Relaxed structures: GeIBr2

Hydrostatic pressure was applied to GeIBr2. The atoms and the lattice relaxed at each pressure.

GeIBr2 (C2/m), relaxed in rev-vdW-DF2 (VASP):
{"group": "C2/m", "cell": {"a": 6.983, "b": 11.649, "c": 7.896, "beta": 109.76}, "sites": [["Br", "8j", 0.2476, 0.1634, 0.2694], ["Ge", "4i", 0.0506, 0, 0.1656], ["I", "4i", 0.238, 0.5, 0.2574]]}

GeIBr2 (C2/m), relaxed in r2SCAN+D3(BJ) (VASP):
{"group": "C2/m", "cell": {"a": 7.012, "b": 11.704, "c": 7.901, "beta": 109.71}, "sites": [["Br", "8j", 0.2445, 0.1605, 0.2675], ["Ge", "4i", 0.0507, 0, 0.1639], ["I", "4i", 0.2428, 0.5, 0.2553]]}

GeIBr2 (C2/m), at 1 GPa, relaxed in HSE06+D3 (VASP):
{"group": "C2/m", "cell": {"a": 6.908, "b": 11.47, "c": 7.81, "beta": 110.06}, "sites": [["Br", "8j", 0.2471, 0.1632, 0.2701], ["Ge", "4i", 0.051, 0, 0.1654], ["I", "4i", 0.2395, 0.5, 0.2555]]}

GeIBr2 (C2/m), at 1 GPa, relaxed in rev-vdW-DF2 (VASP):
{"group": "C2/m", "cell": {"a": 6.785, "b": 11.318, "c": 7.621, "beta": 109.91}, "sites": [["Br", "8j", 0.2458, 0.3309, 0.7281], ["Ge", "4i", 0.0532, 0, 0.1701], ["I", "4i", 0.2311, 0.5, 0.2621]]}

GeIBr2 (C2/m), at 1 GPa, relaxed in r2SCAN+D3(BJ) (VASP):
{"group": "C2/m", "cell": {"a": 6.805, "b": 11.348, "c": 7.645, "beta": 109.95}, "sites": [["Br", "8j", 0.2484, 0.3338, 0.7289], ["Ge", "4i", 0.0532, 0, 0.1681], ["I", "4i", 0.2359, 0.5, 0.2598]]}

GeIBr2 (C2/m), at 2 GPa, relaxed in HSE06+D3 (VASP):
{"group": "C2/m", "cell": {"a": 6.744, "b": 11.215, "c": 7.588, "beta": 110.12}, "sites": [["Br", "8j", 0.2473, 0.3325, 0.7276], ["Ge", "4i", 0.0534, 0, 0.169], ["I", "4i", 0.2344, 0.5, 0.2599]]}

GeIBr2 (C2/m), at 2 GPa, relaxed in rev-vdW-DF2 (VASP):
{"group": "C2/m", "cell": {"a": 6.666, "b": 11.126, "c": 7.434, "beta": 109.91}, "sites": [["Br", "8j", 0.2416, 0.3271, 0.7286], ["Ge", "4i", 0.056, 0, 0.173], ["I", "4i", 0.2275, 0.5, 0.2651]]}

GeIBr2 (C2/m), at 2 GPa, relaxed in r2SCAN+D3(BJ) (VASP):
{"group": "C2/m", "cell": {"a": 6.683, "b": 11.156, "c": 7.465, "beta": 109.96}, "sites": [["Br", "8j", 0.2452, 0.3303, 0.7281], ["Ge", "4i", 0.0546, 0, 0.1709], ["I", "4i", 0.2312, 0.5, 0.2625]]}

GeIBr2 (C2/m), at 3 GPa, relaxed in HSE06+D3 (VASP):
{"group": "C2/m", "cell": {"a": 6.633, "b": 11.045, "c": 7.426, "beta": 110.1}, "sites": [["Br", "8j", 0.2437, 0.3294, 0.7273], ["Ge", "4i", 0.0553, 0, 0.1716], ["I", "4i", 0.2308, 0.5, 0.2629]]}

GeIBr2 (C2/m), at 3 GPa, relaxed in rev-vdW-DF2 (VASP):
{"group": "C2/m", "cell": {"a": 6.579, "b": 10.994, "c": 7.278, "beta": 109.84}, "sites": [["Br", "8j", 0.2391, 0.3241, 0.7299], ["Ge", "4i", 0.0582, 0, 0.1755], ["I", "4i", 0.2246, 0.5, 0.2671]]}

GeIBr2 (C2/m), at 3 GPa, relaxed in r2SCAN+D3(BJ) (VASP):
{"group": "C2/m", "cell": {"a": 6.592, "b": 11.017, "c": 7.326, "beta": 109.92}, "sites": [["Br", "8j", 0.2422, 0.3275, 0.7288], ["Ge", "4i", 0.0567, 0, 0.1731], ["I", "4i", 0.2286, 0.5, 0.2647]]}
